Relaxed surfaces of NbV3O8 (P2/m)

Miller indices refer to the conventional cell with roughly a = 9.2 Å, b = 3.0 Å, c = 4.6 Å, beta = 90.5°. A slab's termination, or an adsorbate's site, needn't be the most stable one. Unless it was free, the lattice is the bulk crystal's, which may come from another functional.

A (20-1) slab with O added as an adsorbate (6 Nb, 49 O and 18 V atoms, net moment 22 μB), relaxed in r2SCAN+U with the first 24 atoms held:
73
Lattice="6.0359 0 0 0 12.8383 0 0 0 23.9341" pbc="T T F"
O 1.526 0.031 6.234
O 4.564 0.032 6.235
O 1.552 6.36 6.204
O 4.583 6.363 6.215
V 0.233 6.373 7.22
V 3.246 6.365 7.219
O 0.017 2.044 7.347
O 3.035 2.043 7.327
O 3.034 4.425 7.345
O 3.026 8.303 7.308
O 3.035 10.831 7.272
O 0.018 4.429 7.355
O 0.009 8.313 7.391
O 0.016 10.837 7.369
Nb 0.042 12.797 7.418
Nb 3.059 12.806 7.394
V 1.535 9.508 7.504
V 4.51 9.502 7.494
V 1.523 3.245 7.699
V 4.542 3.245 7.699
O 1.544 0.015 8.802
O 4.528 0.015 8.803
O 1.463 6.373 8.756
O 4.442 6.371 8.767
O 1.514 3.214 9.413
O 4.523 3.215 9.413
O 1.603 9.645 9.445
O 4.446 9.654 9.442
V 1.494 6.361 10.515
V 4.503 6.358 10.525
Nb 0.009 9.638 10.513
O 0.011 1.288 10.71
O 3.025 1.283 10.738
V 3.009 3.216 10.722
V 6.028 3.22 10.717
O 2.991 5.144 10.707
O 6.013 5.148 10.7
O 2.989 7.678 10.728
O 6.02 7.672 10.652
O 0.017 11.594 10.697
O 3.017 11.594 10.781
V 1.513 0.075 10.89
V 4.535 0.071 10.894
Nb 3.087 9.637 10.967
O 1.488 3.213 12.032
O 4.516 3.213 12.026
O 1.426 9.625 12.011
O 4.631 9.623 11.997
O 4.618 0.036 12.646
O 1.462 6.399 12.648
O 4.481 6.404 12.625
O 1.523 0.055 12.664
V 1.472 3.166 13.744
V 4.503 3.163 13.739
V 1.457 9.755 13.872
Nb 5.894 6.481 13.971
O 2.96 10.932 13.967
O 2.995 1.984 14.069
O 6.002 1.979 14.088
O 2.981 4.374 14.112
O 5.994 4.37 14.109
Nb 2.864 6.405 14.095
O 6.029 8.405 14.079
O 2.837 8.466 14.12
O 0.109 10.893 14.129
V 2.798 0.021 14.168
V 5.85 0.035 14.184
V 4.462 9.689 14.464
O 1.482 0.058 15.198
O 1.418 6.359 15.222
O 4.438 6.439 15.193
O 4.492 12.826 15.151
O 4.465 9.725 16.03

A (20-1) slab with O added as an adsorbate (6 Nb, 49 O and 18 V atoms, net moment 22 μB), relaxed in r2SCAN+U with the first 24 atoms held:
73
Lattice="6.0359 0 0 0 12.8383 0 0 0 23.9341" pbc="T T F"
O 1.526 0.031 6.234
O 4.564 0.032 6.235
O 1.552 6.36 6.204
O 4.583 6.363 6.215
V 0.233 6.373 7.22
V 3.246 6.365 7.219
O 0.017 2.044 7.347
O 3.035 2.043 7.327
O 3.034 4.425 7.345
O 3.026 8.303 7.308
O 3.035 10.831 7.272
O 0.018 4.429 7.355
O 0.009 8.313 7.391
O 0.016 10.837 7.369
Nb 0.042 12.797 7.418
Nb 3.059 12.806 7.394
V 1.535 9.508 7.504
V 4.51 9.502 7.494
V 1.523 3.245 7.699
V 4.542 3.245 7.699
O 1.544 0.015 8.802
O 4.528 0.015 8.803
O 1.463 6.373 8.756
O 4.442 6.371 8.767
O 1.514 3.218 9.413
O 4.523 3.216 9.415
O 1.608 9.645 9.442
O 4.451 9.655 9.435
V 1.494 6.366 10.512
V 4.502 6.361 10.524
Nb 0.011 9.641 10.513
O 6.016 7.67 10.647
O 0.014 1.289 10.718
O 3.022 1.285 10.742
V 3.009 3.219 10.723
V 6.028 3.222 10.717
O 2.99 5.147 10.718
O 6.011 5.15 10.707
O 2.992 7.674 10.728
O 0.015 11.598 10.699
O 3.022 11.596 10.783
V 1.514 0.071 10.898
V 4.534 0.075 10.896
Nb 3.086 9.637 10.964
O 1.488 3.219 12.031
O 4.516 3.215 12.033
O 1.432 9.619 12.011
O 4.637 9.618 11.975
O 1.442 6.438 12.641
O 1.528 0.027 12.671
O 4.606 0.058 12.653
O 4.475 6.397 12.66
V 1.476 3.17 13.743
V 4.507 3.168 13.744
V 1.438 9.687 13.889
Nb 0.012 6.474 13.967
O 3.099 10.932 13.973
O 2.986 1.984 14.072
O 6.016 1.989 14.091
O 2.978 4.378 14.116
O 5.998 4.385 14.112
Nb 3.042 6.419 14.115
O 5.874 8.42 14.132
O 2.999 8.467 14.125
O 5.99 10.883 14.138
V 2.814 0.025 14.176
V 5.835 0.032 14.186
V 4.457 9.764 14.47
O 1.487 0.001 15.19
O 4.491 0.044 15.178
O 1.476 6.423 15.206
O 4.498 6.382 15.233
O 4.422 9.784 16.033

A (20-1) slab (6 Nb, 48 O and 18 V atoms, net moment 24 μB), relaxed in r2SCAN+U with the first 24 atoms held:
72
Lattice="6.0359 0 0 0 12.8383 0 0 0 23.9341" pbc="T T F"
O 1.526 0.031 6.234
O 4.564 0.032 6.235
O 1.552 6.36 6.204
O 4.583 6.363 6.215
V 0.233 6.373 7.22
V 3.246 6.365 7.219
O 0.017 2.044 7.347
O 3.035 2.043 7.327
O 3.034 4.425 7.345
O 3.026 8.303 7.308
O 3.035 10.831 7.272
O 0.018 4.429 7.355
O 0.009 8.313 7.391
O 0.016 10.837 7.369
Nb 0.042 12.797 7.418
Nb 3.059 12.806 7.394
V 1.535 9.508 7.504
V 4.51 9.502 7.494
V 1.523 3.245 7.699
V 4.542 3.245 7.699
O 1.544 0.015 8.802
O 4.528 0.015 8.803
O 1.463 6.373 8.756
O 4.442 6.371 8.767
O 1.515 3.215 9.412
O 4.524 3.216 9.413
O 1.601 9.659 9.442
O 4.423 9.659 9.439
V 1.493 6.358 10.519
V 4.51 6.358 10.526
Nb 6.023 9.644 10.495
O 6.02 7.683 10.636
O 0.009 1.289 10.723
O 3.025 1.286 10.742
V 3.011 3.218 10.721
V 6.029 3.219 10.716
O 2.996 5.149 10.713
O 6.015 5.151 10.697
O 2.997 7.68 10.723
O 0.007 11.593 10.711
O 3.022 11.59 10.801
V 1.51 0.079 10.914
V 4.529 0.079 10.908
Nb 3.009 9.632 10.944
O 1.488 3.223 12.024
O 4.515 3.222 12.024
O 1.399 9.613 12
O 4.613 9.612 11.998
O 1.467 6.419 12.637
O 4.518 6.425 12.634
O 1.54 0.061 12.678
O 4.598 0.063 12.666
V 1.478 3.19 13.738
V 4.493 3.189 13.738
V 1.459 9.761 13.934
V 4.524 9.765 13.945
Nb 2.856 6.476 14.032
O 2.991 10.959 14.043
O 2.982 2.005 14.078
O 6.001 2.011 14.089
O 2.985 4.392 14.093
O 6.003 4.393 14.112
Nb 5.876 6.462 14.051
O 2.983 8.436 14.08
O 6.006 10.97 14.127
V 2.766 0.058 14.216
V 5.789 0.069 14.216
O 5.995 8.438 14.17
O 1.445 0.075 15.233
O 4.451 0.072 15.219
O 1.433 6.405 15.221
O 4.434 6.4 15.218

A (20-1) slab with O2H added as an adsorbate (1 H, 6 Nb, 50 O and 18 V atoms, net moment 23 μB), relaxed in r2SCAN+U with the first 24 atoms held:
75
Lattice="6.0359 0 0 0 12.8383 0 0 0 23.9341" pbc="T T F"
O 1.526 0.031 6.234
O 4.564 0.032 6.235
O 1.552 6.36 6.204
O 4.583 6.363 6.215
V 0.233 6.373 7.22
V 3.246 6.365 7.219
O 0.017 2.044 7.347
O 3.035 2.043 7.327
O 3.034 4.425 7.345
O 3.026 8.303 7.308
O 3.035 10.831 7.272
O 0.018 4.429 7.355
O 0.009 8.313 7.391
O 0.016 10.837 7.369
Nb 0.042 12.797 7.418
Nb 3.059 12.806 7.394
V 1.535 9.508 7.504
V 4.51 9.502 7.494
V 1.523 3.245 7.699
V 4.542 3.245 7.699
O 1.544 0.015 8.802
O 4.528 0.015 8.803
O 1.463 6.373 8.756
O 4.442 6.371 8.767
O 1.51 3.212 9.412
O 4.527 3.212 9.412
O 1.571 9.652 9.446
O 4.466 9.652 9.455
V 1.501 6.353 10.518
V 4.51 6.354 10.523
Nb 0.014 9.636 10.562
O 0.005 1.284 10.717
O 3.02 1.286 10.711
V 3.011 3.216 10.717
V 6.029 3.218 10.72
O 2.997 5.139 10.691
O 6.016 5.142 10.692
O 2.998 7.673 10.71
O 6.016 7.674 10.675
O 6.033 11.598 10.729
O 3.024 11.594 10.765
V 1.512 0.075 10.889
V 4.523 0.076 10.879
Nb 3.038 9.628 10.944
O 1.499 3.212 12.028
O 4.51 3.213 12.029
O 1.455 9.635 12.011
O 4.575 9.623 12.051
O 1.496 6.375 12.614
O 4.487 6.38 12.622
O 1.564 0.066 12.653
O 4.54 0.082 12.651
V 1.493 3.172 13.742
V 4.5 3.172 13.742
O 6.03 8.394 13.945
O 5.991 10.992 13.872
Nb 0.027 6.438 13.964
V 1.394 9.736 14.01
V 5.793 0.046 14.141
O 2.991 1.981 14.099
O 6.013 1.989 14.082
O 2.995 4.373 14.121
O 6.01 4.371 14.1
Nb 3.047 6.473 14.055
O 2.989 8.454 14.095
V 4.529 9.753 14.122
O 3.001 10.905 14.113
V 2.792 0.024 14.183
O 4.479 0.023 15.18
O 1.493 6.414 15.179
O 4.535 6.416 15.187
O 1.438 12.829 15.175
O 5.008 9.769 15.919
O 0.416 9.722 16.1
H 0.548 10.517 16.644

A (20-1) slab with O2H added as an adsorbate (1 H, 6 Nb, 50 O and 18 V atoms, net moment 23 μB), relaxed in r2SCAN+U with the first 24 atoms held:
75
Lattice="6.0359 0 0 0 12.8383 0 0 0 23.9341" pbc="T T F"
O 1.526 0.031 6.234
O 4.564 0.032 6.235
O 1.552 6.36 6.204
O 4.583 6.363 6.215
V 0.233 6.373 7.22
V 3.246 6.365 7.219
O 0.017 2.044 7.347
O 3.035 2.043 7.327
O 3.034 4.425 7.345
O 3.026 8.303 7.308
O 3.035 10.831 7.272
O 0.018 4.429 7.355
O 0.009 8.313 7.391
O 0.016 10.837 7.369
Nb 0.042 12.797 7.418
Nb 3.059 12.806 7.394
V 1.535 9.508 7.504
V 4.51 9.502 7.494
V 1.523 3.245 7.699
V 4.542 3.245 7.699
O 1.544 0.015 8.802
O 4.528 0.015 8.803
O 1.463 6.373 8.756
O 4.442 6.371 8.767
O 1.515 3.213 9.412
O 4.524 3.213 9.412
O 1.6 9.656 9.437
O 4.44 9.652 9.469
V 1.496 6.356 10.514
V 4.52 6.356 10.523
Nb 0.041 9.641 10.515
O 6.016 7.677 10.647
O 0.004 1.285 10.712
O 3.017 1.284 10.725
V 3.011 3.218 10.719
V 6.03 3.216 10.715
O 2.996 5.144 10.711
O 6.019 5.143 10.678
O 2.993 7.675 10.73
O 6.028 11.601 10.712
O 3.017 11.588 10.796
V 1.509 0.072 10.893
V 4.523 0.075 10.887
Nb 3.096 9.621 10.992
O 1.49 3.217 12.025
O 4.518 3.219 12.024
O 1.419 9.627 11.978
O 4.624 9.615 12.076
O 1.451 6.393 12.627
O 4.538 6.387 12.606
O 1.529 0.063 12.662
O 4.558 0.089 12.659
V 1.493 3.185 13.738
V 4.506 3.185 13.737
Nb 3.065 6.475 13.909
O 2.987 8.42 13.875
V 1.451 9.772 13.886
O 3.014 10.938 14.023
O 5.988 10.971 13.985
V 5.808 0.052 14.15
O 2.996 2.003 14.09
O 6.015 2 14.081
O 2.996 4.391 14.078
O 6.015 4.385 14.132
Nb 0.049 6.452 14.092
V 2.8 0.056 14.179
O 0.021 8.459 14.173
V 4.505 9.729 14.257
O 1.464 0.019 15.184
O 4.484 0.036 15.2
O 1.546 6.42 15.187
O 4.501 6.435 15.166
O 3.98 9.231 15.939
O 4.859 10.304 16.294
H 4.26 11.059 16.457

A (20-1) slab with O2H added as an adsorbate (1 H, 6 Nb, 50 O and 18 V atoms, net moment 23 μB), relaxed in r2SCAN+U with the first 24 atoms held:
75
Lattice="6.0359 0 0 0 12.8383 0 0 0 23.9341" pbc="T T F"
O 1.526 0.031 6.234
O 4.564 0.032 6.235
O 1.552 6.36 6.204
O 4.583 6.363 6.215
V 0.233 6.373 7.22
V 3.246 6.365 7.219
O 0.017 2.044 7.347
O 3.035 2.043 7.327
O 3.034 4.425 7.345
O 3.026 8.303 7.308
O 3.035 10.831 7.272
O 0.018 4.429 7.355
O 0.009 8.313 7.391
O 0.016 10.837 7.369
Nb 0.042 12.797 7.418
Nb 3.059 12.806 7.394
V 1.535 9.508 7.504
V 4.51 9.502 7.494
V 1.523 3.245 7.699
V 4.542 3.245 7.699
O 1.544 0.015 8.802
O 4.528 0.015 8.803
O 1.463 6.373 8.756
O 4.442 6.371 8.767
O 1.523 3.216 9.412
O 4.52 3.217 9.412
O 1.629 9.641 9.463
O 4.396 9.638 9.473
Nb 6.033 9.659 10.444
V 1.482 6.358 10.503
V 4.531 6.361 10.508
O 6.023 7.67 10.633
O 0.009 1.29 10.694
O 3.022 1.281 10.729
V 3.014 3.216 10.727
V 6.032 3.206 10.715
O 6.02 5.142 10.658
O 2.998 5.15 10.735
O 2.995 7.675 10.738
O 0.006 11.615 10.658
O 3.019 11.57 10.814
V 1.511 0.066 10.886
V 4.526 0.064 10.883
Nb 3.026 9.594 11.108
O 1.483 3.222 12.029
O 4.533 3.225 12.035
O 1.322 9.676 11.997
O 4.695 9.686 12.019
O 4.613 0.089 12.64
O 1.411 6.369 12.638
O 4.586 6.384 12.596
O 1.508 0.082 12.655
O 3.006 8.478 13.501
V 1.487 3.203 13.743
V 4.521 3.205 13.75
Nb 3.054 6.472 13.758
O 3.044 10.999 13.831
V 1.491 9.761 13.941
O 2.989 4.435 14.036
V 4.486 9.772 14.046
V 2.803 0.056 14.146
O 3.002 2.03 14.09
O 6.021 2.019 14.099
O 5.972 8.459 14.133
O 6.004 10.935 14.126
V 5.826 0.059 14.175
O 6.025 4.414 14.183
Nb 0.03 6.514 14.156
O 4.43 6.491 15.132
O 1.484 0.026 15.17
O 4.472 0.047 15.159
O 1.603 6.617 15.178
O 2.385 9.362 15.832
O 3.837 9.411 15.757
H 2.241 8.419 16.059

A (20-1) slab with O2H added as an adsorbate (1 H, 6 Nb, 50 O and 18 V atoms, net moment 23 μB), relaxed in r2SCAN+U with the first 24 atoms held:
75
Lattice="6.0359 0 0 0 12.8383 0 0 0 23.9341" pbc="T T F"
O 1.526 0.031 6.234
O 4.564 0.032 6.235
O 1.552 6.36 6.204
O 4.583 6.363 6.215
V 0.233 6.373 7.22
V 3.246 6.365 7.219
O 0.017 2.044 7.347
O 3.035 2.043 7.327
O 3.034 4.425 7.345
O 3.026 8.303 7.308
O 3.035 10.831 7.272
O 0.018 4.429 7.355
O 0.009 8.313 7.391
O 0.016 10.837 7.369
Nb 0.042 12.797 7.418
Nb 3.059 12.806 7.394
V 1.535 9.508 7.504
V 4.51 9.502 7.494
V 1.523 3.245 7.699
V 4.542 3.245 7.699
O 1.544 0.015 8.802
O 4.528 0.015 8.803
O 1.463 6.373 8.756
O 4.442 6.371 8.767
O 1.521 3.213 9.412
O 4.521 3.213 9.412
O 1.612 9.64 9.452
O 4.413 9.639 9.464
V 1.487 6.356 10.509
V 4.522 6.359 10.514
Nb 0.002 9.645 10.489
O 6.02 7.665 10.647
O 0.008 1.287 10.696
O 3.021 1.281 10.734
V 3.014 3.217 10.726
V 6.031 3.212 10.716
O 2.998 5.144 10.723
O 6.018 5.14 10.665
O 2.994 7.67 10.749
O 0.002 11.604 10.67
O 3.021 11.586 10.788
V 1.509 0.07 10.882
V 4.529 0.067 10.879
Nb 3.026 9.622 11.034
O 1.486 3.214 12.032
O 4.529 3.214 12.034
O 4.651 9.642 12.026
O 1.365 9.658 11.99
O 4.614 0.058 12.639
O 1.431 6.345 12.645
O 4.561 6.361 12.616
O 1.505 0.06 12.652
V 1.49 3.167 13.745
V 4.519 3.165 13.749
O 2.982 8.404 13.712
Nb 3.044 6.435 13.818
O 3.014 10.958 13.83
V 1.54 9.717 13.99
V 2.803 0.028 14.142
O 3.001 1.983 14.07
O 6.022 1.978 14.099
O 2.997 4.379 14.078
O 0.007 8.444 14.146
V 4.512 9.739 14.093
O 6.026 10.903 14.146
V 5.83 0.014 14.171
O 6.021 4.373 14.169
Nb 0.025 6.457 14.159
O 4.47 0.01 15.148
O 1.488 0.004 15.17
O 1.568 6.485 15.202
O 4.459 6.454 15.167
O 3.947 9.583 15.85
O 2.493 9.538 15.995
H 2.382 8.635 16.34
